Sr3LaO4 (C2/m)

Sr3LaO4 was modelled from Ba3LaO4 (C2/m; itself a constructed crystal) by replacing Ba by Sr.

Method
Structure relaxed by r2SCAN in our DFT code. Relaxed separately: PBEsol (our DFT code), the machine-learned potential MACE-MPA-0 and SOGGA (VASP).

Computing times, on virtual CPUs of a shared AMD EPYC server
Method | k-points | One run
r2SCAN (our DFT code) | 10×10×5 | 98 s on 1 CPU
PBEsol (our DFT code) | 10×10×5 | 65 s on 1 CPU
SOGGA (VASP) | 10×10×5 | not given
r2SCAN (our DFT code, second run) | 10×10×5 | 59 s on 1 CPU
HSE06 (our DFT code) | 8×8×4 | 1.9 min on 4 CPUs
MACE-MPA-0 | n/a | under 1 s on 1 CPU
One run is the wall time to compute the 8-atom cell from scratch, at fixed geometry with those k-points, plus any analysis of its bands, orbitals and charges, which differs between methods.

SOGGA is a GGA for solids, which keeps the gradient expansion to second order. The density of states is a broadened average over interpolated bands, and can be 20% or more from the value at the Fermi level itself.

Structure
The crystal is monoclinic (C2/m). Its primitive cell in extended XYZ format, in Å:
8
Lattice="6.317 -0.0141 0.0205 5.2771 3.4724 0.0205 -1.11 -0.3311 6.2066" pbc="T T T"
O 0.998 0.298 2.353
O 9.486 2.829 3.895
O 4.225 1.26 0.845
O 6.259 1.867 5.403
Sr 0 0 0
Sr 2.081 0.621 4.675
Sr 8.403 2.506 1.573
La 5.242 1.564 3.124

Properties
Property | r2SCAN | PBEsol | MACE-MPA-0 | SOGGA
Formation energy (eV/atom) | −2.953 | −2.807 | −2.887 | −2.764
Volume per atom (Å³) | 17.09 | 16.67 | 18.15 | 16.63
Bulk modulus (GPa) | n/a | 103 | 70 | n/a
Density of states within 0.4 eV of E_F (states/eV per atom) | 0.22 | 0.22 | n/a | 0.21
Shear modulus (GPa) | n/a | 60 | 45 | n/a
Debye temperature from elasticity (K) | n/a | 417 | 367 | n/a

It has no band gap in r2SCAN, and the states at the Fermi level are mainly La d and Sr d. It has none in HSE06 either.

Stability
At 0 K, r2SCAN finds no imaginary vibration at the zone centre.